Relaxed structures: InAs0.9375Sb0.0625/In0.6875Ga0.3125As0.4375Sb0.5625 on InAs(001)

Each layer is strained to the substrate's lattice, and an alloy is one quasirandom cell.

A superlattice of the two layers (As35Ga6In42Sb13), relaxed in r2SCAN:
96
Lattice="8.6069 0 0 0 8.6069 0 0 0 37.4035" pbc="T T T"
In 8.551 8.588 0.747
In 4.347 0.039 0.815
In 4.351 4.259 0.822
In 8.546 4.316 0.755
As 2.132 4.313 2.256
As 2.132 8.593 2.255
As 6.467 0.003 2.361
As 6.466 4.297 2.37
In 2.144 2.149 3.783
In 2.151 6.454 3.815
In 6.46 2.147 3.877
In 6.455 6.457 3.876
As 0.023 2.15 5.342
As 4.279 2.15 5.357
As 0.016 6.455 5.374
As 4.287 6.455 5.376
In 0.01 0.021 6.876
In 4.296 0.004 6.903
In 0.009 4.281 6.873
In 4.297 4.298 6.9
As 2.137 0.023 8.419
As 6.473 0.023 8.411
As 2.136 4.28 8.416
As 6.473 4.281 8.409
In 2.064 6.454 9.893
In 6.547 6.454 9.903
In 2.152 2.153 9.981
In 6.463 2.153 9.988
As 0.012 2.154 11.52
As 4.3 2.155 11.516
As 0.012 6.456 11.527
Sb 4.297 6.454 11.519
In 0.024 0.01 13.061
In 4.288 0.091 13.137
In 4.288 4.215 13.143
In 0.025 4.296 13.063
As 6.476 0.022 14.585
As 6.479 4.286 14.588
As 2.141 0.032 14.665
As 2.138 4.276 14.672
In 6.464 2.154 16.117
In 6.458 6.458 16.077
In 2.162 6.461 16.171
In 2.151 2.15 16.251
As 8.569 6.466 17.645
As 8.547 2.145 17.696
As 4.375 2.156 17.721
As 4.356 6.455 17.661
In 4.43 4.333 19.237
In 8.505 4.318 19.171
In 4.446 8.582 19.225
In 8.493 8.597 19.204
Sb 2.153 0.025 20.785
Sb 2.13 4.295 20.796
As 6.505 4.391 20.878
As 6.484 8.526 20.914
Ga 6.542 6.441 22.302
In 6.485 2.173 22.377
In 2.127 2.152 22.541
In 2.025 6.472 22.475
Sb 4.418 6.392 23.885
As 8.449 6.477 23.933
As 8.57 2.14 24.033
As 4.337 2.231 23.951
Ga 8.572 4.331 25.286
Ga 4.305 4.224 25.376
Ga 8.506 8.592 25.366
In 4.388 0.088 25.474
Sb 6.47 4.266 26.837
As 6.586 0.051 26.894
Sb 2.111 4.346 26.884
Sb 2.023 8.556 26.981
In 6.47 6.541 28.409
In 6.574 2.083 28.544
Ga 2.122 6.428 28.519
In 2.031 2.173 28.688
Sb 0.039 6.438 30.119
Sb 4.252 6.476 30.078
Sb 4.369 2.13 30.234
As 8.536 2.142 30.26
In 8.529 0.041 31.822
In 8.496 4.237 31.825
In 4.442 4.36 31.892
In 4.407 8.547 31.94
Sb 2.14 4.257 33.446
Sb 2.124 0.038 33.496
As 6.499 4.385 33.543
As 6.511 8.512 33.531
In 6.461 2.143 35.025
Ga 6.558 6.452 34.951
In 2.011 6.435 35.123
In 2.168 2.165 35.256
Sb 4.421 6.449 36.516
As 8.443 6.447 36.575
As 4.374 2.15 36.668
As 8.554 2.153 36.654
